Relaxed surfaces of ZnSiAl6In8P16 (P-4)

Miller indices refer to the conventional cell with roughly a = 8.0 Å, c = 11.3 Å. A slab's termination, or an adsorbate's site, needn't be the most stable one. Unless it was free, the lattice is the bulk crystal's, which may come from another functional.

A (100) slab (12 Al, 16 In, 32 P, 2 Si and 2 Zn atoms), relaxed in r2SCAN+rVV10 with the first 31 atoms held:
64
Lattice="8.0158 0 0 0 11.236 0 0 0 28.6196" pbc="T T F"
P 0.117 7.061 11.185
In 1.954 2.791 11.288
Al 6.036 2.79 11.264
Al 2.047 8.446 11.331
P 7.893 1.394 11.435
P 3.906 7.004 11.412
In 5.993 8.445 11.356
P 5.891 4.175 13.193
P 1.875 9.842 13.187
Zn 0 0 13.31
In 0 5.618 13.31
Al 4.008 5.599 13.31
In 4.008 11.141 13.31
P 2.125 4.175 13.427
P 6.14 9.842 13.434
P 0.123 1.394 15.186
P 4.11 7.004 15.209
In 6.062 2.791 15.333
In 2.023 8.445 15.265
Al 5.969 8.446 15.29
Al 1.979 2.79 15.357
P 7.899 7.061 15.436
P 3.915 1.354 15.476
P 1.898 4.232 17.216
P 5.85 9.882 17.225
Si 4.008 0 17.318
In 0 0.095 17.318
Al 0 5.637 17.318
In 4.008 5.618 17.318
P 6.118 4.232 17.42
P 2.166 9.882 17.411
P 0.11 1.245 6.938
P 4.095 6.927 6.959
P 7.878 6.979 7.227
P 3.895 1.143 7.353
In 6.071 2.444 7.702
In 2.037 8.14 7.655
Al 5.918 8.107 7.722
Al 1.933 2.4 7.757
P 1.885 4.25 9.142
In 3.997 5.675 9.227
Al 8.005 5.706 9.228
P 5.851 9.918 9.212
Si 4.002 0.031 9.298
In 0.001 0.116 9.269
P 6.109 4.276 9.394
P 2.156 9.933 9.433
P 4.103 1.352 11.142
P 4.11 1.339 19.135
P 0.106 7.123 19.148
Al 6.028 2.797 19.34
In 1.984 2.78 19.371
P 3.91 7.055 19.402
P 7.903 1.394 19.462
Al 2.028 8.503 19.455
In 6.01 8.509 19.51
Al 3.969 5.228 20.843
In 0.009 5.257 20.869
Zn 7.984 10.834 20.942
In 4.011 10.75 21.026
P 5.882 4.028 21.349
P 1.869 9.623 21.465
P 2.107 4.082 21.579
P 6.128 9.703 21.723

A (100) slab (12 Al, 16 In, 32 P, 2 Si and 2 Zn atoms), relaxed in r2SCAN+rVV10 with the first 30 atoms held:
64
Lattice="8.0158 0 0 0 11.236 0 0 0 28.6317" pbc="T T F"
Zn 0 0 11.28
In 0 5.618 11.28
Al 4.008 5.599 11.28
In 4.008 11.141 11.28
P 2.125 4.175 11.397
P 6.14 9.842 11.403
P 0.123 1.394 13.155
P 4.11 7.004 13.178
In 2.023 8.445 13.234
Al 1.979 2.79 13.327
In 6.062 2.791 13.303
Al 5.969 8.446 13.259
P 3.915 1.354 13.446
P 7.899 7.061 13.405
P 1.898 4.232 15.186
P 5.85 9.882 15.195
Si 4.008 0 15.288
In 0 0.095 15.288
Al 0 5.637 15.288
In 4.008 5.618 15.288
P 6.118 4.232 15.39
P 2.166 9.882 15.381
P 4.101 1.354 17.13
Al 6.036 2.79 17.249
P 0.117 7.061 17.17
In 1.954 2.791 17.273
Al 2.047 8.446 17.316
In 5.993 8.445 17.341
P 7.893 1.394 17.42
P 3.906 7.004 17.398
P 1.908 4.069 6.906
P 6.135 4.032 7.072
P 5.837 9.793 7.091
P 2.23 9.773 7.225
Al 0.034 5.208 7.644
In 4.005 5.235 7.581
Si 4.062 10.873 7.813
In 0.009 10.982 7.75
P 4.118 1.408 9.126
Al 6.055 2.867 9.122
P 0.12 7.042 9.085
In 1.982 2.874 9.183
Al 2.057 8.427 9.236
In 5.997 8.413 9.337
P 7.918 1.504 9.448
P 3.912 6.993 9.36
P 5.891 4.169 11.118
P 1.879 9.812 11.107
P 5.893 4.21 19.124
P 1.867 9.869 19.157
In 7.997 5.623 19.349
P 2.105 4.207 19.379
Al 4.013 5.625 19.373
P 6.152 9.841 19.442
In 4.006 11.158 19.394
Zn 0.011 0.079 19.46
Al 6.019 8.001 20.85
Al 1.999 2.403 20.882
In 6.058 2.427 20.929
In 1.986 8.046 20.873
P 4.108 6.805 21.401
P 0.129 1.262 21.536
P 3.915 1.29 21.535
P 7.903 6.863 21.578

A (112) slab (18 Al, 24 In, 48 P, 3 Si and 3 Zn atoms), relaxed in r2SCAN+rVV10 with the first 32 atoms held:
96
Lattice="11.3361 0 0 0 15.961 0 0 0 24.5963" pbc="T T F"
P 1.413 13.958 11.16
P 7.036 13.988 11.187
P 1.239 1.844 11.273
P 6.905 1.783 11.276
Al 0.048 3.845 11.256
Al 5.62 3.826 11.274
In 0 7.839 11.278
In 5.668 7.839 11.278
P 1.564 9.823 11.263
P 7.254 9.863 11.303
In 5.62 11.827 11.306
In 0.048 11.857 11.276
Zn 0 15.82 11.278
Si 5.668 15.82 11.278
P 7.088 5.697 11.369
P 1.42 5.752 11.394
P 9.916 3.924 13.127
In 2.812 1.858 13.226
P 4.248 3.948 13.182
In 2.834 13.74 13.206
P 4.431 15.801 13.203
In 8.524 1.789 13.294
Al 2.834 5.839 13.286
Al 8.502 5.813 13.26
P 4.082 7.846 13.303
P 9.772 7.807 13.262
Al 8.515 9.796 13.32
Al 2.821 9.864 13.253
In 8.502 13.873 13.34
P 10.097 15.797 13.263
P 4.255 11.692 13.406
P 9.968 11.719 13.436
P 7.209 2.015 6.865
P 7.107 5.899 6.962
P 1.436 2.151 7.13
P 7.357 13.804 7.068
P 1.316 5.768 7.189
P 1.559 9.693 7.196
P 7.286 9.723 7.188
P 1.736 13.929 7.154
Zn 6.094 3.913 7.58
In 6.102 15.894 7.594
Al 6.088 7.81 7.682
In 6.023 11.8 7.688
In 0.38 11.867 7.728
Al 0.315 7.832 7.792
In 0.309 15.9 7.782
Si 0.352 3.913 7.854
In 8.403 1.82 9.082
In 8.381 5.891 9.125
P 4.256 7.953 9.14
P 4.462 3.867 9.242
P 9.861 7.959 9.221
Al 2.8 9.818 9.207
Al 8.461 9.868 9.221
Al 8.434 13.868 9.165
P 10.003 3.872 9.28
In 2.893 5.812 9.292
P 4.07 11.823 9.259
P 9.73 11.871 9.312
Al 2.816 13.834 9.269
In 2.869 1.95 9.352
P 4.297 15.737 9.443
P 9.822 15.734 9.443
P 7.043 9.932 15.178
P 1.34 9.974 15.157
P 1.224 13.737 15.246
P 1.396 1.677 15.339
In 11.298 3.786 15.308
P 1.515 5.811 15.251
P 7.216 5.811 15.255
In 11.279 7.808 15.349
Si 11.324 11.814 15.283
P 6.885 13.761 15.304
Al 5.69 15.782 15.306
Al 11.259 15.77 15.329
P 7.078 1.732 15.389
In 5.638 3.823 15.359
In 5.649 7.825 15.361
Zn 5.57 11.786 15.427
Al 3.199 1.848 16.781
Al 8.896 1.838 16.831
In 8.89 9.71 16.828
In 8.866 13.873 16.805
Al 3.201 5.776 16.852
Al 8.903 5.768 16.856
In 3.185 9.834 16.949
In 3.193 13.726 16.876
P 10.301 11.798 17.269
P 4.387 15.898 17.259
P 10.137 15.929 17.406
P 4.216 3.802 17.488
P 9.937 3.799 17.478
P 10.056 7.642 17.604
P 4.312 7.671 17.553
P 4.524 11.79 17.604

A (102) slab (18 Al, 24 In, 48 P, 3 Si and 3 Zn atoms), relaxed in r2SCAN+rVV10 with the first 32 atoms held:
96
Lattice="8.0158 0 0 0 19.5771 0 0 0 27.2056" pbc="T T F"
In 4.008 6.394 11.828
P 4.101 8.999 11.771
Zn 0 6.449 11.905
In 0 16.237 11.905
Al 4.008 16.227 11.89
P 0.117 18.806 11.867
P 7.893 8.785 11.97
P 3.906 18.587 11.951
P 5.85 2.466 13.044
In 1.954 9.707 13.03
Al 6.036 9.726 13.015
P 1.898 12.243 13.012
P 6.118 12.076 13.129
Al 2.047 19.481 13.085
In 5.993 19.46 13.099
P 2.166 2.314 13.15
P 0.123 5.713 14.123
P 4.11 15.479 14.13
Si 4.008 3.167 14.205
Al 0 12.966 14.221
In 4.008 12.955 14.205
In 0 3.221 14.283
P 3.915 5.452 14.257
P 7.899 15.325 14.307
P 5.891 8.941 15.257
In 2.023 16.259 15.342
P 1.875 18.763 15.293
Al 1.979 6.374 15.365
In 6.062 6.394 15.352
P 2.125 8.749 15.391
Al 5.969 16.239 15.357
P 6.14 18.561 15.435
P 0.145 6.149 6.947
P 7.857 15.616 6.934
P 4.098 15.769 6.967
P 3.887 5.744 7.094
In 5.921 7.007 7.911
In 3.998 13.663 8.022
Zn 7.996 13.752 8.028
Al 2.098 6.778 8.248
In 1.88 16.487 8.21
P 1.879 18.998 8.162
In 7.908 4.171 8.284
P 5.823 9.469 8.286
Al 6.067 16.422 8.267
P 6.119 18.752 8.266
P 2.184 9.119 8.376
Al 4.148 4.72 9.077
In 3.996 19.304 9.432
P 4.123 2.446 9.514
Al 8.012 19.338 9.48
In 0.008 9.687 9.592
Si 3.99 9.703 9.553
P 0.132 12.242 9.652
P 7.877 2.228 9.814
P 3.903 12.01 9.86
P 6.052 5.516 10.53
P 1.927 5.725 10.502
P 5.905 15.592 10.608
P 2.117 15.412 10.714
In 2.048 3.149 10.783
Al 5.923 3.159 10.815
Al 1.965 13.076 10.831
In 6.079 13.081 10.829
P 4.059 2.449 16.305
In 0.01 9.673 16.415
P 0.07 12.218 16.41
In 4.012 19.433 16.366
Al 4.017 9.675 16.53
Zn 0 19.508 16.505
P 7.84 2.274 16.675
P 3.845 12.061 16.669
In 1.973 3.196 17.64
Al 5.885 3.225 17.621
P 5.831 15.47 17.639
P 2.089 5.734 17.651
Al 1.863 12.932 17.744
In 6.028 12.897 17.744
P 5.919 5.581 17.796
P 2.219 15.318 17.751
Al 8 6.404 18.178
In 0.042 16.377 18.419
P 4.213 8.938 18.817
P 4.004 18.305 18.77
P 0.012 8.642 18.862
P 0.181 18.819 18.936
Si 4.051 15.994 19.118
Al 2.292 0.14 19.357
In 5.944 0.223 19.382
Al 6.219 9.999 19.361
In 2.064 10.064 19.422
In 3.976 6.201 19.732
P 5.104 2.5 19.82
P 2.871 2.299 19.902
P 1.116 12.287 19.974
P 6.894 12.101 20.053

A (111) slab (18 Al, 24 In, 48 P, 3 Si and 3 Zn atoms), relaxed in r2SCAN+rVV10 with the first 44 atoms held:
96
Lattice="11.3361 0 0 5.668 12.5847 0 0 0 29.6028" pbc="T T F"
In 8.48 9.993 11.613
In 5.716 3.721 11.653
In 11.288 3.701 11.692
In 14.192 9.949 11.7
P 10.099 8.071 12.231
P 1.586 1.838 12.312
P 7.232 1.788 12.287
P 4.429 8.087 12.289
In 8.502 6.118 12.887
In 5.668 12.495 12.93
In 11.336 12.495 12.93
In 2.834 6.287 12.972
P 9.923 4.24 13.726
P 4.3 4.275 13.746
P 7.088 10.493 13.695
P 12.756 10.553 13.702
Al 2.847 2.414 14.246
Al 8.489 2.457 14.161
Al 5.62 8.688 14.198
Al 11.384 8.7 14.175
P 4.104 0.509 14.822
P 9.751 0.559 14.847
P 6.905 6.751 14.848
P 12.575 6.807 14.826
Si 5.668 4.926 15.46
Zn 11.336 4.926 15.46
Al 8.502 11.202 15.452
Al 14.17 11.235 15.468
P 1.413 3.124 15.938
P 9.916 9.368 15.925
P 7.036 3.161 15.954
P 4.248 9.409 15.969
In 11.385 1.168 16.714
In 14.148 7.44 16.674
In 5.62 1.148 16.753
In 8.524 7.396 16.76
P 4.431 5.519 17.291
P 10.097 5.534 17.35
P 7.232 11.819 17.347
P 12.922 11.87 17.372
In 2.834 3.565 17.948
In 8.502 3.734 18.033
In 5.668 9.942 17.99
In 11.336 9.942 17.99
In 5.359 1.605 7.172
P 14.875 11.319 7.588
P 9.272 11.575 7.569
In 12.467 2.924 8.073
P 4.318 6.751 8.264
In 14.447 8.919 8.314
In 8.784 9.147 8.388
P 7.534 0.005 8.513
P 1.859 0.166 8.511
P 10.14 6.919 8.562
Al 5.554 11.377 9.085
Al 11.243 11.349 9.177
Al 3.05 5.12 9.294
P 9.941 3.01 9.562
Al 8.933 5.122 9.553
P 4.182 3.076 9.68
P 6.718 9.392 9.742
P 12.429 9.336 9.831
Zn 5.538 7.404 10.244
Al 2.898 1.212 10.436
Al 8.545 1.179 10.359
Si 11.319 7.473 10.392
P 7.081 5.673 10.807
P 12.706 5.715 10.894
P 9.941 11.987 10.998
P 15.615 11.977 10.971
P 12.795 7.865 18.702
P 7.118 7.972 18.653
P 4.307 1.734 18.835
P 9.871 1.67 18.789
Al 5.783 6.141 19.234
Al 8.495 12.555 19.229
Al 11.332 6.075 19.268
Al 14.063 12.432 19.418
P 15.222 10.446 19.849
P 9.625 10.61 19.884
Si 11.644 2.206 19.994
P 12.63 4.152 20.023
P 7.083 4.357 20.085
Zn 6.102 2.196 20.269
Al 8.451 8.636 20.45
Al 14.053 8.466 20.604
P 1.426 0.639 21.089
P 10.378 7.288 21.126
P 4.826 7.286 21.178
In 5.909 10.946 21.218
P 7.259 0.488 21.35
In 11.671 10.904 21.35
P 6.497 8.577 22.038
P 12.06 8.499 22.118
In 5.279 4.819 22.498
In 8.318 5.929 22.475
